Relaxed surfaces of AuTi3Pd2In3Li2 (I4mm)

Miller indices refer to the conventional cell with roughly a = 3.2 Å, c = 37.1 Å. A slab's termination, or an adsorbate's site, needn't be the most stable one. Unless it was free, the lattice is the bulk crystal's, which may come from another functional.

A (001) slab (2 Au, 6 In, 4 Li, 4 Pd and 6 Ti atoms, net moment 0.2 μB), relaxed in r2SCAN with the first 10 atoms held:
22
Lattice="4.6593 0 0 0 4.6625 0 0 0 30.6834" pbc="T T F"
Ti 2.33 0 12.115
Ti 0 2.331 12.12
Au 0 0 13.678
Au 2.33 2.331 13.68
Ti 2.33 0 15.235
Ti 0 2.331 15.215
Ti 0 0 16.834
Ti 2.33 2.331 16.832
Pd 2.33 0 18.281
Pd 0 2.331 18.281
Li 0 0 7.412
Li 2.33 2.331 7.412
In 2.33 0 9.047
In 0 2.331 9.047
Pd 0 0 10.792
Pd 2.33 2.331 10.793
In 0 0 19.946
In 2.33 2.331 19.945
Li 2.33 0 21.612
Li 0 2.331 21.612
In 0 0 23.399
In 2.33 2.331 23.401

A (001) slab (2 Au, 6 In, 4 Li, 4 Pd and 6 Ti atoms, net moment 0.1 μB), relaxed in r2SCAN with the first 10 atoms held:
22
Lattice="4.6593 0 0 0 4.6625 0 0 0 30.6951" pbc="T T F"
Pd 2.33 0 12.439
Pd 0 2.331 12.436
Ti 0 0 13.802
Ti 2.33 2.331 13.797
Au 2.33 0 15.362
Au 0 2.331 15.36
Ti 0 0 16.897
Ti 2.33 2.331 16.917
Ti 2.33 0 18.514
Ti 0 2.331 18.516
In 0 0 7.325
In 2.33 2.331 7.326
Li 2.33 0 9.087
Li 0 2.331 9.087
In 0 0 10.744
In 2.33 2.331 10.744
Pd 0 0 19.937
Pd 2.33 2.331 19.94
In 2.33 0 21.646
In 0 2.331 21.647
Li 0 0 23.289
Li 2.33 2.331 23.287
